Relaxed structures: Fm-3m Na2Se(110) on P21/m TiS3(001)

1 cell of Na2Se(110) on 2 of TiS3(001), with [1-10] along [100]; the film is strained by +4.7% and +1.0% in the plane and −1.7% along its normal. The learned potential PET-MAD placed the film on the substrate, for up to three pairs of terminations. DFT then relaxed up to 6 Å on each side of the interface, with the rest of the substrate held and the rest of the film rigid, and the same atoms of each slab alone.

The interface (16 Na, 36 S, 8 Se and 12 Ti atoms), relaxed in r2SCAN+rVV10:
72
Lattice="0 4.9879 0 -6.8057 0 0 0 0 56" pbc="T T F"
S -5.961 1.92 6.755
S -2.558 1.92 6.755
S -5.95 4.876 6.751
S -2.547 4.876 6.751
Ti -4.253 0.905 8.251
Ti -0.851 0.905 8.251
S -4.253 3.399 9.151
S -0.85 3.399 9.151
S -5.954 0.9 10.015
S -2.551 0.9 10.015
Ti -5.955 3.394 10.91
Ti -2.552 3.394 10.91
S -4.253 2.369 12.399
S -0.851 2.369 12.399
S -4.253 4.398 12.426
S -0.851 4.398 12.426
S -5.955 1.03 15.461
S -2.552 1.03 15.461
S -5.955 3.06 15.488
S -2.552 3.06 15.488
Ti -4.253 2.034 16.977
Ti -0.851 2.034 16.977
S -4.253 4.532 17.874
S -0.851 4.532 17.874
S -5.955 2.034 18.75
S -2.552 2.034 18.75
Ti -5.955 4.531 19.647
Ti -2.552 4.531 19.647
S -4.253 3.506 21.136
S -0.851 3.506 21.136
S -4.253 0.547 21.163
S -0.851 0.547 21.163
S -5.955 2.167 24.198
S -2.552 2.167 24.198
S -5.955 4.196 24.225
S -2.552 4.196 24.225
Ti -4.253 3.171 25.714
Ti -0.851 3.171 25.714
S -4.254 0.681 26.609
S -0.85 0.681 26.609
S -5.955 3.164 27.488
S -2.552 3.163 27.485
Ti -5.955 0.673 28.385
Ti -2.552 0.672 28.374
S -4.246 4.598 29.814
S -0.859 4.598 29.814
S -4.25 1.646 29.96
S -0.853 1.646 29.96
Na -4.102 1.914 32.943
Na -0.998 1.914 32.945
Se -2.549 4.402 33.017
Se -5.952 1.899 35.202
Na -4.29 4.394 35.267
Na -0.807 4.394 35.266
Na -4.223 1.894 37.602
Na -0.874 1.894 37.603
Se -2.547 4.388 37.602
Se -5.95 1.894 39.944
Na -4.277 4.388 39.944
Na -0.82 4.388 39.943
Na -4.223 1.894 42.285
Na -0.874 1.894 42.286
Se -2.547 4.388 42.285
Se -5.95 1.894 44.627
Na -4.277 4.388 44.627
Na -0.82 4.388 44.626
Na -4.231 1.894 46.956
Na -0.874 1.895 46.953
Se -2.551 4.389 47.032
Se -5.956 1.897 49.234
Na -4.449 4.391 49.215
Na -0.668 4.392 49.22

The strained slab of Fm-3m Na2Se(110) alone (16 Na and 8 Se atoms), relaxed in r2SCAN+rVV10:
24
Lattice="0 4.9879 0 -6.8057 0 0 0 0 30.24" pbc="T T F"
Na -4.066 1.87 7.014
Na -1.04 1.869 7.02
Se -2.548 4.363 7.001
Se -5.948 1.868 9.203
Na -4.271 4.361 9.281
Na -0.822 4.36 9.279
Na -4.217 1.866 11.607
Na -0.868 1.866 11.608
Se -2.541 4.36 11.607
Se -5.944 1.866 13.949
Na -4.271 4.36 13.95
Na -0.815 4.36 13.948
Na -4.217 1.866 16.29
Na -0.868 1.866 16.291
Se -2.541 4.36 16.291
Se -5.944 1.866 18.632
Na -4.271 4.36 18.633
Na -0.815 4.36 18.632
Na -4.226 1.866 20.961
Na -0.868 1.867 20.958
Se -2.545 4.361 21.038
Se -5.95 1.869 23.239
Na -4.443 4.363 23.22
Na -0.662 4.364 23.225
